Relaxed structures: Cu3Au(111) on HfSiO4(100) (zircon structure)

The metal film is strained to fit the substrate, and the learned potential PET-MAD placed it. DFT then relaxed the substrate's upper half and the film's two nearest planes, with the rest of the film rigid.

The interface (20 Au, 60 Cu, 18 Hf, 72 O and 18 Si atoms), relaxed in r2SCAN+rVV10:
188
Lattice="5.9641 6.5666 0 -11.9283 6.5666 0 0 0 28.5312" pbc="T T F"
O -8.445 4.925 5.5
O -2.481 4.925 5.5
O 3.483 4.925 5.5
O -9.448 8.208 5.5
O -3.484 8.208 5.5
O 2.48 8.208 5.5
Si -2.275 1.641 6.557
O -1.126 2.825 6.553
O -4.839 3.742 6.553
O 1.125 3.742 6.553
Si -3.69 4.925 6.557
Si 2.274 4.925 6.557
O -10.803 6.108 6.553
O -4.838 6.108 6.553
O 1.126 6.108 6.553
O -7.09 7.025 6.553
O -1.126 7.025 6.553
O 4.838 7.025 6.553
Si -8.239 8.208 6.557
Si -2.275 8.208 6.557
O -7.09 9.391 6.553
O -1.126 9.391 6.553
O -4.839 10.308 6.553
Si -3.69 11.491 6.557
Hf 0.808 1.642 6.723
Hf -6.773 4.925 6.723
Hf -0.808 4.925 6.723
Hf -5.156 8.208 6.723
Hf 0.808 8.208 6.723
Hf -6.773 11.491 6.723
O -8.669 4.925 7.901
O -2.705 4.925 7.901
O 3.259 4.925 7.901
O -9.224 8.208 7.901
O -3.259 8.208 7.901
O 2.705 8.208 7.901
O 0.346 1.642 8.747
O -6.311 4.925 8.747
O -0.347 4.925 8.747
O -5.618 8.208 8.747
O 0.346 8.208 8.747
O -6.311 11.492 8.747
Si -0.745 1.642 9.956
O -1.82 2.856 9.956
O -4.144 3.711 9.956
O 1.82 3.711 9.956
Hf -8.201 4.925 9.956
Si -5.219 4.925 9.956
Hf -2.236 4.925 9.956
Si 0.746 4.925 9.956
Hf 3.728 4.925 9.956
O -10.108 6.139 9.956
O -4.144 6.139 9.956
O 1.82 6.139 9.956
O -7.784 6.994 9.956
O -1.82 6.994 9.956
O 4.144 6.994 9.956
Hf -9.692 8.208 9.956
Si -6.71 8.208 9.956
Hf -3.728 8.208 9.956
Si -0.745 8.208 9.956
Hf 2.237 8.208 9.956
O -7.784 9.423 9.956
O -1.82 9.423 9.956
O -4.144 10.277 9.956
Si -5.218 11.492 9.956
O 0.345 1.642 11.162
O -6.3 4.925 11.175
O -0.345 4.924 11.168
O -5.635 8.207 11.177
O 0.332 8.211 11.178
O -6.289 11.488 11.183
O -8.635 4.912 12.019
O -2.673 4.925 12.028
O 3.308 4.916 12.006
O -9.25 8.201 12.017
O -3.283 8.211 11.978
O 2.66 8.225 12.013
Hf 0.756 1.643 13.198
O 1.129 3.72 13.184
Hf -6.727 4.918 13.219
Hf -0.763 4.917 13.25
Si 2.23 4.92 13.235
O 1.133 6.125 13.215
O 4.833 6.998 13.195
Hf -5.21 8.201 13.209
Si -2.247 8.205 13.245
Hf 0.772 8.195 13.237
Si -2.246 1.619 13.259
O -1.148 2.827 13.274
O -4.81 3.711 13.291
Si -3.704 4.918 13.302
O -10.756 6.132 13.286
O -4.832 6.112 13.275
O -7.137 7.007 13.294
O -1.145 7.003 13.275
Si -8.238 8.224 13.306
O -7.11 9.409 13.322
O -1.13 9.399 13.276
O -4.838 10.293 13.3
Hf -6.734 11.501 13.26
Si -3.709 11.477 13.289
O -3.434 8.208 14.332
O -8.508 4.862 14.412
O -2.559 4.919 14.448
O 3.342 4.928 14.402
O 2.606 8.103 14.423
O -9.422 8.301 14.415
Au 0.405 4.616 16.278
Au 5.27 5.938 16.326
Cu 2.223 2.567 16.382
Cu -1.974 3.913 16.396
Cu 2.889 5.104 16.394
Cu 3.388 7.924 16.396
Cu -2.525 11.164 16.425
Cu -0.22 2.014 16.496
Au -4.408 3.336 16.506
Cu -6.087 5.315 16.498
Cu -1.317 6.596 16.525
Au -7.868 7.204 16.526
Cu 0.968 7.237 16.5
Cu -5.512 7.826 16.526
Cu -0.729 9.061 16.469
Cu -7.284 9.828 16.539
Cu -4.94 10.552 16.546
Cu -3.77 5.935 16.569
Cu -10.255 6.464 16.575
Au -3.144 8.537 16.573
Cu 1.913 4.055 18.507
Au 2.497 6.664 18.546
Cu -1.104 0.784 18.571
Au 1.282 1.468 18.621
Cu -2.842 2.734 18.562
Cu -0.48 3.442 18.59
Au -7.051 4.056 18.596
Cu 4.278 4.741 18.588
Au -2.269 5.363 18.621
Cu -8.858 6.024 18.627
Cu 0.126 5.985 18.622
Cu -1.681 8.002 18.646
Cu -8.267 8.7 18.612
Cu -3.482 10.032 18.609
Cu -4.661 4.72 18.668
Cu -6.47 6.688 18.672
Cu -4.072 7.347 18.666
Cu 0.727 8.649 18.653
Au -5.858 9.32 18.659
Cu -5.3 11.975 18.66
Au -1.426 2.232 20.77
Cu 0.96 2.889 20.77
Cu -5.601 3.546 20.77
Cu -3.215 4.202 20.77
Cu -0.83 4.859 20.77
Cu -7.39 5.516 20.77
Cu 1.556 5.516 20.77
Au -5.004 6.172 20.77
Cu 3.942 6.172 20.77
Cu -11.565 6.829 20.77
Cu -2.619 6.829 20.77
Cu -9.179 7.486 20.77
Au -0.233 7.486 20.77
Cu -6.794 8.142 20.77
Cu 2.152 8.142 20.77
Cu -4.408 8.799 20.77
Cu -2.022 9.456 20.77
Au -8.583 10.112 20.77
Cu -6.197 10.769 20.77
Au -3.812 11.426 20.77
Cu -0.034 1.795 22.915
Au -4.209 3.108 22.915
Cu -1.824 3.765 22.915
Au 0.562 4.421 22.915
Cu -5.999 5.078 22.915
Cu 2.948 5.078 22.915
Cu -3.613 5.735 22.915
Cu -10.173 6.391 22.915
Cu -1.227 6.391 22.915
Au -7.788 7.048 22.915
Cu 1.158 7.048 22.915
Cu -5.402 7.705 22.915
Cu 3.544 7.705 22.915
Au -3.016 8.361 22.915
Cu -9.577 9.018 22.915
Cu -0.631 9.018 22.915
Cu -7.191 9.675 22.915
Cu -4.806 10.331 22.915
Cu -2.42 10.988 22.915
Au -6.595 12.301 22.915

The substrate's slab alone (18 Hf, 72 O and 18 Si atoms), relaxed in r2SCAN+rVV10:
108
Lattice="5.9641 6.5666 0 -11.9283 6.5666 0 0 0 28.5312" pbc="T T F"
O -8.445 4.925 5.5
O -2.481 4.925 5.5
O 3.483 4.925 5.5
O -9.448 8.208 5.5
O -3.484 8.208 5.5
O 2.48 8.208 5.5
Si -2.275 1.641 6.557
O -1.126 2.825 6.553
O -4.839 3.742 6.553
O 1.125 3.742 6.553
Si -3.69 4.925 6.557
Si 2.274 4.925 6.557
O -10.803 6.108 6.553
O -4.838 6.108 6.553
O 1.126 6.108 6.553
O -7.09 7.025 6.553
O -1.126 7.025 6.553
O 4.838 7.025 6.553
Si -8.239 8.208 6.557
Si -2.275 8.208 6.557
O -7.09 9.391 6.553
O -1.126 9.391 6.553
O -4.839 10.308 6.553
Si -3.69 11.491 6.557
Hf 0.808 1.642 6.723
Hf -6.773 4.925 6.723
Hf -0.808 4.925 6.723
Hf -5.156 8.208 6.723
Hf 0.808 8.208 6.723
Hf -6.773 11.491 6.723
O -8.669 4.925 7.901
O -2.705 4.925 7.901
O 3.259 4.925 7.901
O -9.224 8.208 7.901
O -3.259 8.208 7.901
O 2.705 8.208 7.901
O 0.346 1.642 8.747
O -6.311 4.925 8.747
O -0.347 4.925 8.747
O -5.618 8.208 8.747
O 0.346 8.208 8.747
O -6.311 11.492 8.747
Si -0.745 1.642 9.956
O -1.82 2.856 9.956
O -4.144 3.711 9.956
O 1.82 3.711 9.956
Hf -8.201 4.925 9.956
Si -5.219 4.925 9.956
Hf -2.236 4.925 9.956
Si 0.746 4.925 9.956
Hf 3.728 4.925 9.956
O -10.108 6.139 9.956
O -4.144 6.139 9.956
O 1.82 6.139 9.956
O -7.784 6.994 9.956
O -1.82 6.994 9.956
O 4.144 6.994 9.956
Hf -9.692 8.208 9.956
Si -6.71 8.208 9.956
Hf -3.728 8.208 9.956
Si -0.745 8.208 9.956
Hf 2.237 8.208 9.956
O -7.784 9.423 9.956
O -1.82 9.423 9.956
O -4.144 10.277 9.956
Si -5.218 11.492 9.956
O 0.347 1.642 11.165
O -6.311 4.925 11.165
O -0.347 4.925 11.165
O -5.618 8.208 11.165
O 0.347 8.208 11.165
O -6.311 11.492 11.165
O -8.67 4.925 12.011
O -2.705 4.925 12.011
O 3.259 4.925 12.011
O -9.223 8.208 12.011
O -3.259 8.208 12.011
O 2.705 8.208 12.011
Hf 0.808 1.642 13.189
Hf -6.773 4.925 13.189
Hf -0.808 4.925 13.189
Hf -5.157 8.208 13.189
Hf 0.808 8.208 13.189
Hf -6.773 11.492 13.189
Si -2.275 1.642 13.354
O -1.126 2.825 13.358
O -4.839 3.742 13.358
O 1.125 3.742 13.358
Si -3.69 4.925 13.354
Si 2.274 4.925 13.354
O -10.803 6.108 13.358
O -4.839 6.108 13.358
O 1.125 6.108 13.358
O -7.091 7.025 13.359
O -1.126 7.025 13.359
O 4.838 7.025 13.359
Si -8.239 8.208 13.354
Si -2.275 8.208 13.354
O -7.091 9.391 13.358
O -1.126 9.391 13.358
O -4.839 10.308 13.358
Si -3.69 11.492 13.354
O -8.446 4.925 14.411
O -2.481 4.925 14.411
O 3.483 4.925 14.411
O -9.448 8.208 14.411
O -3.484 8.208 14.411
O 2.48 8.208 14.411

The strained film alone (20 Au and 60 Cu atoms), relaxed in r2SCAN+rVV10:
80
Lattice="5.9641 6.5666 0 -11.9283 6.5666 0 0 0 28.5312" pbc="T T F"
Cu -1.211 1.429 16.643
Cu 1.209 2.108 16.641
Cu -2.962 3.294 16.634
Au -0.602 4.05 16.551
Cu 1.809 4.608 16.634
Cu -7.141 4.735 16.641
Cu -4.789 5.369 16.643
Au 4.169 5.363 16.551
Cu -2.369 6.048 16.641
Au -8.952 6.676 16.551
Cu -0.018 6.682 16.643
Cu -6.541 7.234 16.634
Cu 2.402 7.361 16.641
Au -4.181 7.99 16.551
Cu -1.769 8.548 16.634
Cu -8.368 9.309 16.643
Au 0.59 9.303 16.551
Cu -5.948 9.988 16.641
Cu -3.596 10.622 16.643
Cu -5.348 12.487 16.634
Cu -1.527 2.867 18.745
Cu -5.705 4.172 18.743
Cu 3.244 4.18 18.745
Cu -9.877 5.494 18.745
Cu -0.934 5.485 18.743
Cu -5.106 6.807 18.745
Cu 3.838 6.798 18.743
Cu -9.284 8.112 18.743
Cu -0.335 8.12 18.745
Cu -4.512 9.425 18.743
Au 0.26 0.887 18.754
Cu -3.922 2.207 18.755
Cu 0.849 3.52 18.755
Au -3.319 4.827 18.754
Cu -7.501 6.147 18.755
Au 1.452 6.14 18.754
Cu -2.729 7.46 18.755
Au -6.897 8.767 18.754
Au -2.126 10.08 18.754
Cu -6.308 11.4 18.755
Au -2.459 1.679 20.895
Cu -0.074 2.336 20.894
Au 2.312 2.993 20.895
Cu -4.248 3.649 20.894
Cu -1.863 4.306 20.894
Cu -8.423 4.963 20.894
Cu 0.523 4.963 20.894
Au -6.038 5.619 20.895
Cu 2.908 5.619 20.894
Cu -3.652 6.276 20.894
Cu 5.294 6.276 20.894
Cu -10.213 6.933 20.894
Au -1.266 6.933 20.895
Cu -7.827 7.589 20.894
Cu 1.119 7.589 20.894
Cu -5.441 8.246 20.894
Cu -3.056 8.903 20.894
Cu -0.67 9.559 20.894
Cu -7.231 10.216 20.894
Au -4.845 10.873 20.895
Cu -1.068 1.242 23.04
Cu 1.318 1.898 23.04
Cu -2.857 3.212 23.04
Au -0.471 3.868 23.04
Cu -7.032 4.525 23.04
Cu 1.915 4.525 23.04
Cu -4.646 5.181 23.04
Au 4.3 5.181 23.04
Cu -2.26 5.838 23.04
Au -8.821 6.495 23.04
Cu 0.125 6.495 23.04
Cu -6.435 7.151 23.04
Cu 2.511 7.151 23.04
Au -4.05 7.808 23.04
Cu -1.664 8.465 23.04
Cu -8.225 9.121 23.04
Au 0.722 9.121 23.04
Cu -5.839 9.778 23.04
Cu -3.453 10.435 23.04
Cu -5.242 12.405 23.04
